Relaxed structures: Fm-3m HfN(100) on P63mc BeO(10-10)

6 cells of HfN(100) on 5 of BeO(10-10), with [001] along [0001]; the film is strained by −0.7% and −3.3% in the plane and +0.8% along its normal. The learned potential PET-MAD placed the film on the substrate, for up to three pairs of terminations. DFT then relaxed up to 6 Å on each side of the interface, with the rest of the substrate held and the rest of the film rigid, and the same atoms of each slab alone.

The interface (70 Be, 36 Hf, 36 N and 70 O atoms), relaxed in r2SCAN+rVV10:
212
Lattice="0 4.3662 0 -13.4435 0 0 0 0 43.2" pbc="T T F"
O -10.756 2.743 7.337
O -8.067 2.743 7.337
O -5.379 2.743 7.337
O -2.69 2.743 7.337
O -0.001 2.743 7.337
Be -10.756 4.226 7.56
Be -8.068 4.226 7.56
Be -5.379 4.226 7.56
Be -2.69 4.226 7.56
Be -0.002 4.226 7.56
O -12.101 0.538 8.037
O -9.412 0.538 8.037
O -6.724 0.538 8.037
O -4.035 0.538 8.037
O -1.346 0.538 8.037
Be -12.1 2.197 7.971
Be -9.411 2.197 7.971
Be -6.722 2.197 7.971
Be -4.034 2.197 7.971
Be -1.345 2.197 7.971
O -12.1 2.722 9.63
O -9.412 2.722 9.63
O -6.723 2.722 9.63
O -4.034 2.722 9.63
O -1.345 2.722 9.63
Be -12.099 4.351 9.661
Be -9.41 4.351 9.661
Be -6.722 4.351 9.661
Be -4.033 4.351 9.661
Be -1.344 4.351 9.661
O -10.755 0.537 10.388
O -8.066 0.537 10.388
O -5.377 0.537 10.388
O -2.689 0.537 10.388
O 0 0.537 10.388
Be -10.755 2.193 10.382
Be -8.066 2.193 10.382
Be -5.378 2.193 10.382
Be -2.689 2.193 10.382
Be 0 2.193 10.382
Be -10.755 0 11.943
Be -8.066 0 11.943
Be -5.377 0 11.943
Be -2.689 0 11.943
Be 0 0 11.943
O -10.755 2.716 11.943
O -8.066 2.716 11.943
O -5.377 2.716 11.943
O -2.689 2.716 11.943
O 0 2.716 11.943
O -12.099 0.533 12.719
O -9.41 0.533 12.719
O -6.722 0.533 12.719
O -4.033 0.533 12.719
O -1.344 0.533 12.719
Be -12.099 2.183 12.719
Be -9.41 2.183 12.719
Be -6.722 2.183 12.719
Be -4.033 2.183 12.719
Be -1.344 2.183 12.719
Be -12.099 0 14.271
Be -9.41 0 14.271
Be -6.722 0 14.271
Be -4.033 0 14.271
Be -1.344 0 14.271
O -12.099 2.716 14.271
O -9.41 2.716 14.271
O -6.722 2.716 14.271
O -4.033 2.716 14.271
O -1.344 2.716 14.271
O -10.755 0.533 15.047
O -8.066 0.533 15.047
O -5.377 0.533 15.047
O -2.689 0.533 15.047
O 0 0.533 15.047
Be -10.755 2.183 15.047
Be -8.066 2.183 15.047
Be -5.377 2.183 15.047
Be -2.689 2.183 15.047
Be 0 2.183 15.047
Be -10.755 0 16.6
Be -8.066 0 16.6
Be -5.377 0 16.6
Be -2.689 0 16.6
Be 0 0 16.6
O -10.755 2.716 16.6
O -8.066 2.716 16.6
O -5.377 2.716 16.6
O -2.689 2.716 16.6
O 0 2.716 16.6
O -12.099 0.533 17.376
O -9.41 0.533 17.376
O -6.722 0.533 17.376
O -4.033 0.533 17.376
O -1.344 0.533 17.376
Be -12.099 2.183 17.376
Be -9.41 2.183 17.376
Be -6.722 2.183 17.376
Be -4.033 2.183 17.376
Be -1.344 2.183 17.376
Be -12.113 0.006 18.933
Be -9.39 0.006 18.937
Be -6.734 0.008 18.936
Be -4.03 0.008 18.925
Be -1.333 0.008 18.931
O -12.111 2.716 18.939
O -9.389 2.716 18.943
O -6.742 2.722 18.932
O -4.029 2.718 18.926
O -1.327 2.723 18.928
Be -10.749 2.174 19.637
O -10.748 0.537 19.659
O -5.397 0.542 19.662
O -2.666 0.541 19.67
O -0.005 0.535 19.731
Be -8.041 2.173 19.738
Be -5.404 2.179 19.657
Be -2.656 2.179 19.665
Be -0.023 2.174 19.722
O -8.062 0.533 19.754
Be -10.755 0.004 21.221
Be -5.374 0.016 21.248
O -10.748 2.724 21.209
O -5.381 2.736 21.212
O -2.673 2.735 21.236
Be -2.684 0.017 21.265
Be -8.053 0.011 21.403
Be -0.004 0.01 21.367
O -8.053 2.716 21.401
O -0.009 2.718 21.354
Be -4.032 2.075 21.619
O -4.034 0.594 21.837
Be -12.071 2.074 21.772
Be -9.444 2.079 21.814
O -12.044 0.559 21.95
O -9.475 0.554 22.01
O -6.67 0.537 22.08
O -1.372 0.536 22.08
Be -6.587 2.157 22.173
Be -1.424 2.162 22.173
N -6.21 2.513 23.901
N -1.667 2.514 23.921
Hf -10.644 0.345 24.314
Hf -6.176 0.32 24.34
Hf -1.689 0.32 24.347
N -10.643 2.529 24.271
N -3.929 0.314 24.543
Hf -3.931 2.504 24.507
N -12.904 0.333 24.553
N -8.4 0.335 24.556
Hf -12.886 2.523 24.553
Hf -8.417 2.525 24.567
N -10.648 0.338 26.547
N -6.157 0.33 26.542
N -1.699 0.329 26.548
N -12.895 2.517 26.608
N -8.407 2.518 26.625
N -3.926 2.508 26.572
Hf -10.654 2.521 26.739
Hf -12.921 0.334 26.789
Hf -8.375 0.335 26.79
Hf -3.927 0.324 26.787
Hf -6.159 2.513 26.855
Hf -1.693 2.512 26.856
Hf -10.649 0.335 28.924
Hf -6.175 0.332 28.929
Hf -1.675 0.332 28.927
Hf -12.899 2.517 28.915
Hf -8.393 2.517 28.916
Hf -3.925 2.514 28.926
N -10.645 2.518 29.047
N -12.874 0.335 29.098
N -8.422 0.335 29.095
N -3.924 0.333 29.103
N -6.159 2.516 29.077
N -1.69 2.515 29.079
Hf -12.887 0.333 31.27
N -10.646 0.333 31.27
Hf -8.406 0.333 31.27
N -6.165 0.333 31.27
Hf -3.925 0.333 31.27
N -1.684 0.333 31.27
N -12.887 2.517 31.27
Hf -10.646 2.517 31.27
N -8.406 2.517 31.27
Hf -6.165 2.517 31.27
N -3.925 2.517 31.27
Hf -1.684 2.517 31.27
N -12.886 0.333 33.547
Hf -10.646 0.333 33.537
N -8.404 0.333 33.547
Hf -6.165 0.333 33.537
N -3.923 0.333 33.547
Hf -1.684 0.333 33.537
Hf -12.886 2.516 33.537
N -10.645 2.516 33.547
Hf -8.405 2.516 33.537
N -6.164 2.516 33.547
Hf -3.924 2.516 33.537
N -1.683 2.516 33.547
Hf -12.884 0.334 35.709
Hf -8.403 0.334 35.709
Hf -3.922 0.334 35.709
Hf -10.643 2.517 35.709
Hf -6.162 2.517 35.709
Hf -1.681 2.517 35.709
N -10.644 0.334 35.933
N -6.163 0.334 35.933
N -1.681 0.334 35.933
N -12.884 2.517 35.933
N -8.403 2.517 35.933
N -3.922 2.517 35.933

The strained slab of Fm-3m HfN(100) alone (36 Hf and 36 N atoms), relaxed in r2SCAN+rVV10:
72
Lattice="0 4.3662 0 -13.4435 0 0 0 0 25.6" pbc="T T F"
N -12.853 0.383 7.04
N -8.372 0.383 7.04
N -3.891 0.383 7.04
N -10.612 2.566 7.04
N -6.131 2.566 7.039
N -1.65 2.566 7.04
Hf -10.613 0.383 7.205
Hf -6.131 0.383 7.205
Hf -1.65 0.383 7.205
Hf -12.853 2.566 7.205
Hf -8.372 2.566 7.205
Hf -3.891 2.566 7.205
Hf -12.853 0.383 9.42
N -10.612 0.383 9.352
Hf -8.372 0.383 9.42
N -6.131 0.383 9.352
Hf -3.891 0.383 9.42
N -1.65 0.383 9.352
N -12.853 2.566 9.352
Hf -10.612 2.566 9.42
N -8.372 2.566 9.352
Hf -6.131 2.566 9.419
N -3.89 2.566 9.352
Hf -1.65 2.566 9.42
Hf -10.612 0.383 11.625
Hf -6.131 0.382 11.625
Hf -1.65 0.383 11.625
Hf -12.852 2.566 11.625
Hf -8.371 2.566 11.626
Hf -3.89 2.566 11.626
N -12.852 0.383 11.703
N -8.371 0.383 11.703
N -3.89 0.383 11.703
N -10.612 2.566 11.703
N -6.131 2.566 11.703
N -1.65 2.566 11.703
Hf -12.852 0.383 13.932
N -10.612 0.383 13.932
Hf -8.371 0.383 13.932
N -6.13 0.383 13.932
Hf -3.89 0.383 13.932
N -1.649 0.383 13.932
N -12.852 2.566 13.932
Hf -10.612 2.566 13.932
N -8.371 2.566 13.932
Hf -6.13 2.566 13.932
N -3.89 2.566 13.932
Hf -1.649 2.566 13.932
N -12.851 0.382 16.21
Hf -10.611 0.382 16.199
N -8.37 0.382 16.21
Hf -6.13 0.382 16.199
N -3.889 0.382 16.21
Hf -1.649 0.382 16.199
Hf -12.852 2.565 16.199
N -10.61 2.565 16.21
Hf -8.37 2.565 16.199
N -6.129 2.565 16.21
Hf -3.889 2.565 16.199
N -1.648 2.565 16.21
Hf -12.849 0.383 18.371
Hf -8.368 0.383 18.371
Hf -3.887 0.383 18.371
Hf -10.609 2.566 18.371
Hf -6.128 2.566 18.371
Hf -1.646 2.566 18.371
N -10.609 0.383 18.596
N -6.128 0.383 18.596
N -1.647 0.383 18.596
N -12.85 2.566 18.596
N -8.368 2.566 18.596
N -3.887 2.566 18.596
